Relaxed structures from a DFT study of O on Bi's site in free-standing monolayer BiOCl

They can include metastable forms and reference structures, such as a clean host or a free molecule. Learned potentials proposed many of the starting structures, and made any amorphous part.

A slab (Bi49Cl50O51, charge +2, net moment 1 μB), relaxed in r2SCAN+rVV10:
150
Lattice="19.2536 0 0 0 19.2536 0 0 0 21" pbc="T T F"
Cl 0.178 3.83 7.733
Cl 3.852 15.401 7.735
Cl 15.424 19.077 7.734
Cl 15.367 3.887 7.847
Cl 0.038 7.702 7.849
Cl 11.551 19.216 7.85
Cl 3.863 3.806 7.854
Cl 7.704 3.828 7.868
Cl 11.537 3.852 7.864
Cl 3.891 7.716 7.867
Cl 7.692 7.72 7.888
Cl 11.524 7.73 7.869
Cl 15.402 7.716 7.864
Cl 0.045 11.545 7.856
Cl 15.426 11.55 7.868
Cl 3.863 11.562 7.882
Cl 7.658 11.596 7.873
Cl 11.535 11.561 7.888
Cl 0.103 15.417 7.869
Cl 7.692 15.39 7.882
Cl 11.539 15.362 7.866
Cl 15.448 15.391 7.854
Cl 0.045 19.209 7.857
Cl 3.837 19.151 7.87
Cl 7.709 19.209 7.857
Bi 2.119 17.134 8.882
Bi 1.827 2.083 9.144
Bi 17.172 17.427 9.145
Bi 5.785 1.949 9.245
Bi 9.655 1.929 9.227
Bi 13.506 1.935 9.246
Bi 17.375 1.878 9.241
Bi 17.318 5.749 9.246
Bi 1.929 5.799 9.231
Bi 5.783 5.761 9.247
Bi 9.647 5.772 9.228
Bi 13.495 5.759 9.215
Bi 1.924 9.555 9.225
Bi 9.648 9.606 9.244
Bi 13.483 9.608 9.228
Bi 17.325 9.599 9.226
Bi 1.873 13.352 9.199
Bi 5.87 13.385 9.212
Bi 13.493 13.471 9.247
Bi 17.305 13.468 9.245
Bi 9.699 17.33 9.226
Bi 13.456 17.325 9.232
Bi 5.902 17.382 9.199
Bi 5.777 9.587 9.257
Bi 9.668 13.477 9.257
O 0.012 2.057 10.35
O 1.976 15.392 10.418
O 3.862 17.278 10.418
O 17.198 19.242 10.351
O 3.847 1.844 10.515
O 7.72 1.917 10.495
O 11.58 1.921 10.496
O 15.4 1.947 10.503
O 5.782 3.814 10.5
O 9.637 3.842 10.5
O 1.977 3.859 10.465
O 13.467 3.853 10.482
O 17.307 3.854 10.503
O 0.015 5.741 10.482
O 3.873 5.779 10.505
O 7.709 5.757 10.516
O 11.548 5.783 10.502
O 15.401 5.787 10.482
O 1.943 7.681 10.515
O 5.799 7.689 10.516
O 9.618 7.704 10.506
O 13.471 7.706 10.502
O 17.333 7.673 10.495
O 0.011 9.579 10.489
O 3.861 9.606 10.528
O 7.701 9.643 10.535
O 11.55 9.636 10.506
O 15.412 9.617 10.5
O 1.941 11.507 10.498
O 13.498 11.545 10.516
O 17.337 11.533 10.494
O 5.763 11.573 10.533
O 9.611 11.553 10.535
O 0.012 13.438 10.521
O 3.833 13.506 10.496
O 7.681 13.491 10.532
O 11.565 13.455 10.516
O 15.44 13.472 10.499
O 5.749 15.421 10.495
O 9.649 15.393 10.528
O 13.476 15.381 10.505
O 17.41 15.407 10.514
O 7.747 17.313 10.498
O 11.573 17.311 10.515
O 15.396 17.277 10.466
O 0.211 17.487 10.531
O 1.764 19.042 10.532
O 5.816 19.243 10.521
O 9.674 19.242 10.49
O 13.513 19.239 10.483
O 0.612 18.641 11.102
Bi 3.854 15.401 11.472
Bi 7.809 0.001 11.781
Bi 11.644 0.013 11.767
Bi 15.561 0.024 11.771
Bi 19.229 3.694 11.77
Bi 3.806 3.827 11.785
Bi 15.43 3.824 11.789
Bi 7.736 3.852 11.753
Bi 11.583 3.853 11.773
Bi 3.866 7.64 11.802
Bi 19.241 7.61 11.766
Bi 7.717 7.674 11.794
Bi 11.57 7.684 11.771
Bi 15.401 7.671 11.772
Bi 0 11.445 11.781
Bi 3.82 11.454 11.79
Bi 7.753 11.502 11.774
Bi 11.58 11.537 11.793
Bi 15.403 11.518 11.752
Bi 7.801 15.435 11.79
Bi 11.615 15.388 11.802
Bi 15.429 15.447 11.785
Bi 4.039 0.099 11.879
Bi 19.157 15.214 11.878
Cl 2.036 1.939 13.075
Cl 9.639 1.906 13.139
Cl 13.466 1.932 13.129
Cl 17.272 1.982 13.076
Cl 1.981 5.758 13.127
Cl 5.791 5.769 13.146
Cl 9.613 5.771 13.138
Cl 13.451 5.803 13.134
Cl 17.323 5.787 13.129
Cl 1.956 9.64 13.147
Cl 13.483 9.641 13.138
Cl 17.347 9.614 13.138
Cl 1.821 13.397 13.091
Cl 13.485 13.463 13.145
Cl 17.315 17.218 13.075
Cl 9.614 17.298 13.147
Cl 13.495 17.273 13.127
Cl 5.854 17.43 13.09
Cl 5.713 1.796 13.192
Cl 5.754 9.661 13.165
Cl 9.591 9.663 13.155
Cl 9.593 13.5 13.165
Cl 17.457 13.541 13.19
Cl 5.198 14.054 13.235
Cl 2.601 16.651 13.267

A slab (Bi49Cl50O51, net moment 1 μB), relaxed in r2SCAN+rVV10:
150
Lattice="19.2536 0 0 0 19.2536 0 0 0 21" pbc="T T F"
Cl 0.145 3.875 7.761
Cl 3.862 15.39 7.786
Cl 15.377 19.112 7.764
Cl 19.231 0.023 7.856
Cl 3.848 3.814 7.881
Cl 7.69 3.82 7.916
Cl 11.521 3.857 7.9
Cl 15.347 3.907 7.873
Cl 0.017 7.724 7.895
Cl 3.871 7.714 7.899
Cl 7.694 7.696 7.913
Cl 11.532 7.72 7.903
Cl 15.396 7.73 7.9
Cl 0.011 11.537 7.913
Cl 3.852 11.535 7.902
Cl 7.699 11.554 7.916
Cl 11.556 11.559 7.913
Cl 15.431 11.561 7.915
Cl 0.069 15.421 7.888
Cl 7.718 15.403 7.903
Cl 11.538 15.383 7.899
Cl 15.438 15.405 7.882
Cl 3.83 19.182 7.888
Cl 7.714 19.242 7.914
Cl 11.528 19.237 7.896
Bi 2.143 17.112 9.012
Bi 1.821 2.092 9.177
Bi 17.166 17.433 9.179
Bi 5.748 1.903 9.32
Bi 9.625 1.92 9.292
Bi 13.482 1.94 9.303
Bi 17.361 1.894 9.27
Bi 1.923 5.822 9.289
Bi 5.763 5.76 9.308
Bi 9.627 5.774 9.288
Bi 13.481 5.774 9.271
Bi 17.314 5.773 9.303
Bi 1.935 9.608 9.302
Bi 5.782 9.613 9.299
Bi 9.626 9.629 9.297
Bi 13.481 9.627 9.288
Bi 17.334 9.63 9.291
Bi 1.92 13.404 9.314
Bi 5.793 13.462 9.326
Bi 9.642 13.472 9.299
Bi 13.495 13.491 9.308
Bi 17.352 13.507 9.319
Bi 5.851 17.336 9.315
Bi 9.646 17.319 9.302
Bi 13.434 17.332 9.291
O 17.169 0.009 10.375
O 19.246 2.086 10.374
O 3.792 1.833 10.548
O 15.379 1.965 10.549
O 1.961 3.87 10.503
O 13.453 3.865 10.534
O 17.289 3.876 10.549
O 0.006 5.761 10.534
O 15.389 5.801 10.534
O 3.842 13.453 10.544
O 1.923 15.411 10.48
O 5.801 15.412 10.545
O 17.421 15.462 10.546
O 3.841 17.329 10.479
O 15.385 17.294 10.503
O 0.157 17.542 10.528
O 1.709 19.095 10.529
O 13.492 19.248 10.535
O 9.648 0.001 10.568
O 7.7 1.906 10.566
O 11.564 1.928 10.555
O 5.757 3.805 10.552
O 9.616 3.845 10.561
O 3.857 5.788 10.557
O 7.69 5.754 10.566
O 11.538 5.785 10.552
O 1.932 7.702 10.571
O 5.789 7.693 10.56
O 9.615 7.7 10.555
O 13.469 7.715 10.553
O 17.326 7.689 10.554
O 0 9.605 10.566
O 3.864 9.624 10.569
O 7.703 9.627 10.572
O 11.553 9.638 10.555
O 15.408 9.637 10.561
O 1.922 11.525 10.578
O 5.784 11.55 10.573
O 9.627 11.551 10.572
O 13.499 11.564 10.566
O 17.347 11.553 10.565
O 0.021 13.46 10.604
O 7.704 13.47 10.573
O 11.561 13.465 10.56
O 15.448 13.496 10.552
O 9.629 15.389 10.569
O 13.465 15.396 10.557
O 7.729 17.333 10.578
O 11.552 17.322 10.572
O 5.793 19.232 10.605
O 0.523 18.73 11.053
Bi 7.774 0 11.843
Bi 11.615 0.01 11.826
Bi 15.542 0.037 11.803
Bi 19.218 3.713 11.802
Bi 3.788 3.805 11.828
Bi 15.416 3.839 11.828
Bi 7.704 3.851 11.808
Bi 11.563 3.859 11.82
Bi 19.243 7.64 11.826
Bi 3.861 7.675 11.841
Bi 7.704 7.696 11.831
Bi 11.556 7.699 11.816
Bi 15.395 7.692 11.82
Bi 0.001 11.482 11.842
Bi 3.875 11.543 11.828
Bi 7.717 11.538 11.847
Bi 11.559 11.55 11.831
Bi 15.404 11.552 11.807
Bi 7.713 15.379 11.828
Bi 11.581 15.393 11.841
Bi 3.804 15.453 11.823
Bi 15.452 15.467 11.829
Bi 3.934 0.018 11.913
Bi 19.244 15.322 11.91
Cl 1.989 1.962 13.128
Cl 17.261 1.993 13.129
Cl 17.29 17.264 13.128
Cl 5.682 1.808 13.239
Cl 9.626 1.921 13.216
Cl 13.457 1.945 13.202
Cl 1.963 5.765 13.187
Cl 5.773 5.761 13.208
Cl 9.609 5.766 13.207
Cl 13.445 5.808 13.205
Cl 17.309 5.796 13.201
Cl 1.926 9.619 13.22
Cl 5.785 9.629 13.221
Cl 9.624 9.629 13.22
Cl 13.486 9.643 13.207
Cl 17.333 9.626 13.215
Cl 1.895 13.528 13.205
Cl 5.776 13.477 13.209
Cl 9.624 13.468 13.221
Cl 13.491 13.479 13.208
Cl 17.44 13.568 13.235
Cl 2.066 17.185 13.209
Cl 9.634 17.327 13.22
Cl 13.488 17.29 13.188
Cl 5.723 17.355 13.206

A slab (Bi49Cl50O51, net moment 1 μB), relaxed in r2SCAN+rVV10:
150
Lattice="19.2536 0 0 0 19.2536 0 0 0 21" pbc="T T F"
Cl 3.889 0.206 7.714
Cl 15.374 0.206 7.714
Cl 0.005 15.314 7.809
Cl 7.737 0.028 7.875
Cl 11.527 0.029 7.875
Cl 0.004 0.061 7.916
Cl 3.826 3.864 7.872
Cl 7.726 3.884 7.881
Cl 11.537 3.884 7.881
Cl 15.437 3.866 7.873
Cl 0.005 7.674 7.944
Cl 3.815 7.684 7.918
Cl 7.692 7.704 7.897
Cl 11.57 7.705 7.897
Cl 15.448 7.685 7.917
Cl 0.005 11.534 7.898
Cl 3.86 11.527 7.888
Cl 7.705 11.528 7.882
Cl 11.557 11.527 7.882
Cl 15.403 11.526 7.888
Cl 3.902 15.365 7.865
Cl 7.719 15.405 7.875
Cl 11.544 15.404 7.875
Cl 15.361 15.365 7.864
Cl 0.005 3.838 7.976
Bi 2.187 1.868 9.138
Bi 17.077 1.865 9.139
Bi 5.874 1.945 9.289
Bi 9.631 1.933 9.288
Bi 13.389 1.945 9.289
Bi 1.91 5.741 9.342
Bi 17.353 5.741 9.342
Bi 5.777 5.782 9.312
Bi 9.632 5.791 9.296
Bi 13.486 5.782 9.312
Bi 1.926 9.637 9.285
Bi 5.775 9.635 9.277
Bi 9.631 9.628 9.272
Bi 13.488 9.634 9.277
Bi 17.337 9.637 9.285
Bi 1.923 13.517 9.263
Bi 5.77 13.486 9.255
Bi 9.631 13.474 9.266
Bi 13.493 13.486 9.255
Bi 17.34 13.516 9.263
Bi 5.785 17.316 9.284
Bi 9.631 17.339 9.268
Bi 13.477 17.316 9.284
Bi 1.883 17.375 9.273
Bi 17.38 17.374 9.274
O 2.161 0.033 10.345
O 17.102 0.032 10.344
O 0.004 17.246 10.402
O 5.784 0.02 10.514
O 13.479 0.019 10.514
O 3.922 1.992 10.498
O 15.341 1.992 10.498
O 5.832 3.872 10.547
O 9.631 3.88 10.545
O 13.431 3.872 10.547
O 7.696 9.624 10.537
O 11.567 9.625 10.536
O 5.779 11.547 10.535
O 9.631 11.541 10.533
O 13.484 11.546 10.534
O 1.93 11.572 10.542
O 17.334 11.571 10.542
O 0.005 13.525 10.533
O 3.87 13.478 10.525
O 7.716 13.469 10.533
O 11.547 13.469 10.533
O 15.393 13.478 10.524
O 1.955 15.414 10.534
O 5.811 15.4 10.515
O 9.631 15.406 10.525
O 13.452 15.4 10.515
O 17.309 15.413 10.533
O 3.893 17.295 10.532
O 7.701 17.328 10.53
O 11.562 17.328 10.53
O 15.37 17.294 10.531
O 9.632 19.25 10.541
O 7.732 1.933 10.563
O 11.531 1.933 10.563
O 1.849 3.779 10.605
O 17.415 3.781 10.606
O 3.826 5.77 10.559
O 7.712 5.812 10.555
O 11.551 5.812 10.555
O 15.437 5.77 10.558
O 1.91 7.712 10.576
O 5.761 7.701 10.561
O 9.631 7.718 10.559
O 13.502 7.702 10.561
O 17.355 7.711 10.576
O 3.85 9.629 10.554
O 15.413 9.629 10.553
O 0.005 9.657 10.562
O 0.005 5.789 10.664
O 0.005 1.407 11.112
Bi 7.705 3.876 11.835
Bi 11.558 3.876 11.835
Bi 3.857 7.714 11.809
Bi 7.708 7.719 11.826
Bi 11.555 7.719 11.826
Bi 15.406 7.714 11.808
Bi 0.005 7.813 11.846
Bi 0.004 11.64 11.806
Bi 3.849 11.582 11.796
Bi 7.702 11.557 11.799
Bi 11.561 11.557 11.798
Bi 15.415 11.582 11.796
Bi 3.843 15.426 11.808
Bi 7.705 15.394 11.793
Bi 11.558 15.394 11.794
Bi 15.42 15.427 11.808
Bi 0.005 15.56 11.764
Bi 3.773 19.231 11.784
Bi 7.694 19.247 11.814
Bi 11.57 19.247 11.813
Bi 15.491 19.23 11.785
O 0.005 0.498 11.901
Bi 3.829 3.802 11.854
Bi 15.432 3.801 11.854
Bi 0.002 4.023 11.978
Cl 2.014 17.318 13.101
Cl 17.248 17.313 13.103
Cl 9.632 1.919 13.193
Cl 5.83 1.965 13.172
Cl 13.434 1.966 13.172
Cl 5.797 5.793 13.209
Cl 9.631 5.819 13.218
Cl 13.466 5.794 13.209
Cl 5.771 9.629 13.196
Cl 9.631 9.633 13.201
Cl 13.492 9.63 13.196
Cl 17.332 9.65 13.213
Cl 1.932 9.65 13.214
Cl 1.949 13.48 13.183
Cl 5.812 13.462 13.184
Cl 9.631 13.472 13.185
Cl 13.451 13.461 13.184
Cl 17.315 13.48 13.182
Cl 5.814 17.319 13.18
Cl 9.632 17.328 13.177
Cl 13.449 17.318 13.18
Cl 2.197 2.023 13.286
Cl 17.068 2.027 13.285
Cl 1.87 5.733 13.265
Cl 17.396 5.734 13.266

A slab (Bi49Cl50O51, net moment 1 μB), relaxed in r2SCAN+rVV10:
150
Lattice="19.2536 0 0 0 19.2536 0 0 0 21" pbc="T T F"
Cl 0.203 3.882 7.713
Cl 0.201 15.371 7.713
Cl 15.312 0 7.807
Cl 0.057 0 7.915
Cl 7.673 -0.001 7.942
Cl 11.534 0 7.896
Cl 3.861 3.819 7.871
Cl 7.683 3.811 7.915
Cl 11.525 3.856 7.885
Cl 15.363 3.895 7.862
Cl 0.026 7.73 7.873
Cl 3.879 7.721 7.879
Cl 7.703 7.689 7.895
Cl 11.527 7.701 7.879
Cl 15.404 7.714 7.872
Cl 0.026 11.522 7.873
Cl 3.879 11.532 7.879
Cl 15.404 11.539 7.873
Cl 7.703 11.565 7.895
Cl 11.527 11.552 7.879
Cl 3.863 15.432 7.871
Cl 7.683 15.442 7.915
Cl 11.526 15.396 7.885
Cl 15.364 15.358 7.862
Cl 3.836 0 7.975
Bi 1.866 2.181 9.139
Bi 1.866 17.071 9.137
Bi 5.739 1.905 9.342
Bi 9.636 1.922 9.282
Bi 13.516 1.918 9.26
Bi 17.375 1.879 9.272
Bi 5.781 5.772 9.31
Bi 9.633 5.771 9.274
Bi 13.485 5.765 9.252
Bi 17.316 5.782 9.282
Bi 1.944 5.869 9.288
Bi 1.933 9.627 9.287
Bi 5.79 9.627 9.295
Bi 9.627 9.627 9.27
Bi 13.473 9.627 9.263
Bi 17.338 9.627 9.267
Bi 1.945 13.384 9.287
Bi 5.782 13.482 9.31
Bi 9.634 13.483 9.275
Bi 13.486 13.489 9.252
Bi 17.316 13.473 9.282
Bi 5.739 17.349 9.341
Bi 9.636 17.332 9.282
Bi 13.516 17.336 9.26
Bi 17.375 17.376 9.272
O 0.03 2.156 10.343
O 0.032 17.098 10.343
O 17.244 0 10.401
O 13.523 0 10.53
O 11.57 1.925 10.539
O 15.412 1.95 10.53
O 1.991 3.917 10.497
O 13.475 3.865 10.521
O 17.293 3.888 10.529
O 0.017 5.779 10.513
O 3.87 5.827 10.545
O 11.545 5.775 10.531
O 15.399 5.806 10.512
O 9.623 7.691 10.534
O 13.467 7.711 10.53
O 17.327 7.696 10.528
O 3.878 9.627 10.544
O 11.54 9.627 10.53
O 15.405 9.627 10.523
O 19.248 9.627 10.539
O 13.468 11.543 10.531
O 9.624 11.562 10.535
O 17.327 11.557 10.528
O 3.87 13.426 10.545
O 15.4 13.448 10.513
O 0.017 13.474 10.513
O 11.546 13.479 10.532
O 1.991 15.336 10.497
O 13.476 15.389 10.522
O 17.294 15.366 10.53
O 11.57 17.329 10.54
O 15.412 17.304 10.531
O 9.656 0 10.559
O 3.78 1.844 10.605
O 7.71 1.904 10.574
O 5.77 3.822 10.556
O 9.627 3.845 10.551
O 7.7 5.756 10.558
O 1.931 7.727 10.561
O 5.81 7.707 10.553
O 7.716 9.627 10.557
O 1.931 11.526 10.561
O 5.81 11.546 10.553
O 7.7 13.497 10.559
O 5.77 15.432 10.556
O 9.628 15.408 10.551
O 7.71 17.349 10.574
O 3.778 17.409 10.604
O 5.787 0 10.663
O 1.408 0 11.112
Bi 7.813 0 11.844
Bi 11.64 0 11.803
Bi 15.559 0 11.762
Bi 11.582 3.843 11.793
Bi 15.426 3.839 11.806
Bi 19.229 3.769 11.784
Bi 7.714 3.853 11.806
Bi 3.875 7.7 11.834
Bi 7.718 7.703 11.824
Bi 11.556 7.697 11.795
Bi 15.393 7.7 11.791
Bi 19.246 7.689 11.812
Bi 3.876 11.554 11.834
Bi 7.719 11.55 11.824
Bi 11.556 11.556 11.796
Bi 15.393 11.554 11.791
Bi 19.246 11.565 11.813
Bi 7.713 15.401 11.806
Bi 11.582 15.411 11.793
Bi 15.426 15.415 11.806
Bi 19.23 15.485 11.783
Bi 3.799 3.825 11.854
Bi 3.8 15.43 11.853
O 0.496 19.251 11.897
Bi 4.023 0.001 11.98
Cl 17.309 2.012 13.102
Cl 17.312 17.242 13.101
Cl 9.647 1.926 13.211
Cl 13.476 1.943 13.179
Cl 1.964 5.823 13.17
Cl 5.792 5.793 13.207
Cl 9.626 5.768 13.194
Cl 13.459 5.807 13.181
Cl 17.315 5.808 13.177
Cl 1.917 9.626 13.192
Cl 5.817 9.627 13.216
Cl 9.63 9.627 13.198
Cl 13.47 9.627 13.182
Cl 17.326 9.626 13.175
Cl 1.963 13.429 13.17
Cl 13.46 13.447 13.181
Cl 17.317 13.445 13.177
Cl 5.791 13.459 13.207
Cl 9.627 13.485 13.194
Cl 9.647 17.327 13.211
Cl 13.476 17.31 13.179
Cl 5.732 1.863 13.265
Cl 2.029 2.19 13.286
Cl 2.027 17.061 13.287
Cl 5.732 17.388 13.264

A slab (Bi49Cl50O51, charge +1), relaxed in r2SCAN+rVV10:
150
Lattice="19.2536 0 0 0 19.2536 0 0 0 21" pbc="T T F"
Cl 0.148 3.854 7.786
Cl 3.867 15.38 7.751
Cl 15.41 19.097 7.792
Cl 3.832 3.818 7.899
Cl 7.69 3.824 7.937
Cl 11.53 3.853 7.93
Cl 15.37 3.881 7.91
Cl 0.016 7.724 7.921
Cl 3.865 7.718 7.924
Cl 7.693 7.698 7.94
Cl 11.541 7.711 7.932
Cl 15.396 7.722 7.93
Cl 0.009 11.54 7.937
Cl 3.845 11.54 7.923
Cl 7.698 11.556 7.941
Cl 11.557 11.562 7.941
Cl 15.427 11.564 7.94
Cl 0.06 15.421 7.898
Cl 7.715 15.404 7.923
Cl 11.538 15.389 7.926
Cl 15.444 15.426 7.907
Cl 0.011 19.238 7.946
Cl 3.828 19.185 7.896
Cl 7.712 19.242 7.934
Cl 11.531 19.234 7.923
Bi 2.18 17.07 8.957
Bi 1.83 2.117 9.191
Bi 17.145 17.42 9.209
Bi 5.758 1.917 9.32
Bi 9.628 1.922 9.305
Bi 13.481 1.936 9.324
Bi 17.364 1.888 9.32
Bi 1.921 5.835 9.305
Bi 5.765 5.767 9.321
Bi 9.63 5.774 9.299
Bi 13.483 5.769 9.295
Bi 17.316 5.772 9.323
Bi 1.933 9.607 9.313
Bi 5.78 9.61 9.311
Bi 9.625 9.628 9.313
Bi 13.479 9.622 9.3
Bi 17.33 9.624 9.307
Bi 1.912 13.393 9.319
Bi 5.801 13.453 9.331
Bi 9.644 13.473 9.312
Bi 13.487 13.488 9.326
Bi 17.336 13.493 9.325
Bi 5.859 17.339 9.316
Bi 9.646 17.319 9.313
Bi 13.42 17.332 9.309
O 0.005 2.074 10.408
O 17.179 19.251 10.416
O 3.794 1.843 10.55
O 1.959 3.876 10.518
O 3.84 13.462 10.547
O 1.932 15.406 10.461
O 5.79 15.411 10.548
O 3.843 17.315 10.458
O 15.381 17.294 10.527
O 0.167 17.528 10.531
O 1.703 19.074 10.533
O 9.646 0.001 10.581
O 7.699 1.91 10.575
O 11.564 1.927 10.571
O 15.389 1.956 10.57
O 5.756 3.808 10.563
O 9.617 3.847 10.575
O 13.457 3.857 10.556
O 17.296 3.863 10.569
O 0.005 5.761 10.554
O 3.856 5.793 10.571
O 7.689 5.756 10.578
O 11.545 5.78 10.566
O 15.394 5.794 10.555
O 1.93 7.704 10.587
O 5.786 7.695 10.575
O 9.617 7.697 10.57
O 13.47 7.706 10.566
O 17.324 7.688 10.571
O 3.861 9.628 10.584
O 7.703 9.627 10.585
O 11.555 9.635 10.572
O 15.404 9.633 10.577
O 19.251 9.605 10.581
O 1.919 11.531 10.589
O 17.34 11.55 10.579
O 5.78 11.553 10.586
O 9.627 11.551 10.586
O 13.496 11.563 10.58
O 0.009 13.456 10.608
O 7.701 13.474 10.585
O 11.56 13.468 10.577
O 15.444 13.495 10.568
O 9.625 15.392 10.586
O 13.461 15.398 10.576
O 17.409 15.454 10.558
O 7.72 17.333 10.588
O 11.548 17.322 10.589
O 5.792 19.243 10.603
O 13.492 19.247 10.558
O 0.626 18.611 11.156
Bi 11.614 0.011 11.848
Bi 15.54 0.031 11.838
Bi 19.225 3.711 11.833
Bi 3.793 3.818 11.845
Bi 7.708 3.856 11.821
Bi 11.563 3.857 11.841
Bi 19.242 7.636 11.847
Bi 7.706 7.697 11.847
Bi 11.556 7.696 11.834
Bi 15.395 7.688 11.842
Bi 3.877 11.54 11.842
Bi 11.556 11.546 11.848
Bi 15.397 11.543 11.824
Bi 3.812 15.442 11.801
Bi 7.713 15.376 11.842
Bi 3.953 0.039 11.905
Bi 7.781 0.003 11.856
Bi 15.42 3.835 11.856
Bi 3.861 7.678 11.86
Bi 7.717 11.537 11.865
Bi 19.25 11.468 11.859
Bi 19.217 15.292 11.915
Bi 11.574 15.393 11.862
Bi 15.437 15.459 11.852
Cl 1.994 1.955 13.125
Cl 17.264 1.989 13.144
Cl 17.295 17.258 13.131
Cl 5.665 1.796 13.243
Cl 9.619 1.918 13.22
Cl 13.458 1.941 13.21
Cl 1.964 5.764 13.195
Cl 5.766 5.761 13.212
Cl 9.606 5.765 13.21
Cl 13.449 5.8 13.211
Cl 17.31 5.793 13.209
Cl 1.923 9.629 13.224
Cl 5.777 9.64 13.224
Cl 9.622 9.63 13.223
Cl 13.484 9.643 13.211
Cl 17.334 9.628 13.221
Cl 5.767 13.484 13.206
Cl 9.612 13.476 13.225
Cl 13.491 13.488 13.215
Cl 1.877 13.557 13.208
Cl 17.45 13.579 13.249
Cl 2.035 17.21 13.208
Cl 9.619 17.33 13.224
Cl 13.487 17.289 13.198
Cl 5.687 17.377 13.205

A slab (Bi49Cl50O51, charge +1, net moment 2 μB), relaxed in r2SCAN+rVV10:
150
Lattice="19.2536 0 0 0 19.2536 0 0 0 21" pbc="T T F"
Cl 0.147 3.876 7.771
Cl 3.87 15.383 7.801
Cl 15.378 19.106 7.77
Cl 19.23 0.023 7.861
Cl 3.851 3.814 7.895
Cl 7.694 3.818 7.936
Cl 11.526 3.855 7.917
Cl 15.349 3.906 7.887
Cl 0.022 7.724 7.915
Cl 3.875 7.712 7.919
Cl 7.699 7.694 7.937
Cl 11.536 7.717 7.926
Cl 15.398 7.727 7.918
Cl 0.014 11.533 7.932
Cl 3.857 11.529 7.925
Cl 7.704 11.549 7.941
Cl 11.559 11.554 7.937
Cl 15.436 11.559 7.936
Cl 0.072 15.417 7.902
Cl 7.724 15.396 7.925
Cl 11.541 15.379 7.919
Cl 15.438 15.401 7.895
Cl 3.836 19.181 7.902
Cl 7.72 19.239 7.932
Cl 11.53 19.231 7.915
Bi 2.146 17.107 9.006
Bi 1.83 2.089 9.168
Bi 17.166 17.425 9.167
Bi 5.753 1.9 9.321
Bi 9.628 1.916 9.296
Bi 13.485 1.94 9.299
Bi 17.369 1.886 9.259
Bi 1.927 5.822 9.29
Bi 5.768 5.755 9.314
Bi 9.631 5.771 9.297
Bi 13.485 5.769 9.272
Bi 17.314 5.769 9.3
Bi 1.936 9.605 9.306
Bi 5.786 9.609 9.314
Bi 9.63 9.623 9.306
Bi 13.483 9.623 9.297
Bi 17.338 9.626 9.297
Bi 1.924 13.399 9.322
Bi 5.796 13.458 9.333
Bi 9.644 13.468 9.314
Bi 13.499 13.485 9.313
Bi 17.353 13.5 9.32
Bi 5.854 17.329 9.322
Bi 9.648 17.318 9.306
Bi 13.432 17.326 9.289
O 17.171 0.001 10.369
O 0 2.082 10.37
O 3.793 1.831 10.545
O 15.383 1.958 10.546
O 1.959 3.866 10.502
O 13.458 3.859 10.538
O 17.296 3.871 10.546
O 0.012 5.75 10.54
O 15.394 5.796 10.539
O 1.926 15.407 10.481
O 17.421 15.46 10.546
O 3.847 17.33 10.481
O 15.387 17.295 10.502
O 0.16 17.537 10.517
O 1.711 19.089 10.522
O 13.504 19.242 10.54
O 7.702 1.903 10.573
O 11.569 1.925 10.56
O 5.76 3.801 10.559
O 9.623 3.841 10.571
O 7.693 5.749 10.577
O 3.86 5.782 10.563
O 11.542 5.777 10.563
O 1.933 7.697 10.578
O 5.791 7.691 10.572
O 9.621 7.695 10.569
O 13.476 7.712 10.563
O 17.329 7.685 10.561
O 0.003 9.603 10.576
O 3.87 9.618 10.58
O 7.704 9.62 10.586
O 11.558 9.633 10.57
O 15.413 9.63 10.571
O 1.922 11.524 10.587
O 5.787 11.545 10.585
O 9.633 11.55 10.585
O 13.504 11.561 10.577
O 17.35 11.552 10.574
O 3.844 13.449 10.552
O 0.026 13.459 10.608
O 7.708 13.467 10.585
O 11.563 13.463 10.572
O 15.452 13.493 10.559
O 5.804 15.41 10.552
O 9.635 15.384 10.58
O 13.471 15.394 10.563
O 7.73 17.332 10.587
O 11.556 17.321 10.577
O 5.795 19.228 10.608
O 9.651 19.251 10.575
O 0.525 18.725 11.043
Bi 11.614 0.006 11.836
Bi 15.538 0.03 11.787
Bi 19.224 3.714 11.788
Bi 3.793 3.798 11.831
Bi 7.704 3.846 11.819
Bi 15.421 3.833 11.829
Bi 11.567 3.854 11.822
Bi 19.248 7.64 11.836
Bi 3.861 7.67 11.849
Bi 7.708 7.691 11.843
Bi 11.559 7.695 11.831
Bi 15.4 7.688 11.823
Bi 3.879 11.537 11.841
Bi 11.562 11.546 11.843
Bi 15.407 11.55 11.819
Bi 3.807 15.444 11.832
Bi 7.716 15.374 11.841
Bi 11.584 15.392 11.849
Bi 15.456 15.461 11.83
Bi 3.933 0.004 11.911
Bi 0.003 11.48 11.851
Bi 7.719 11.534 11.865
Bi 19.247 15.323 11.911
Bi 7.775 19.25 11.851
Cl 1.974 1.957 13.11
Cl 17.283 1.972 13.102
Cl 17.298 17.279 13.11
Cl 5.678 1.809 13.229
Cl 9.634 1.916 13.211
Cl 13.471 1.934 13.191
Cl 1.959 5.754 13.18
Cl 5.771 5.755 13.204
Cl 9.615 5.758 13.205
Cl 13.455 5.798 13.197
Cl 17.319 5.783 13.191
Cl 1.927 9.612 13.216
Cl 5.787 9.623 13.223
Cl 9.629 9.625 13.219
Cl 13.495 9.638 13.205
Cl 17.337 9.619 13.211
Cl 1.896 13.536 13.202
Cl 5.776 13.476 13.207
Cl 9.63 13.467 13.223
Cl 13.498 13.482 13.203
Cl 17.445 13.575 13.23
Cl 2.066 17.186 13.196
Cl 9.641 17.327 13.215
Cl 13.499 17.296 13.179
Cl 5.717 17.36 13.203
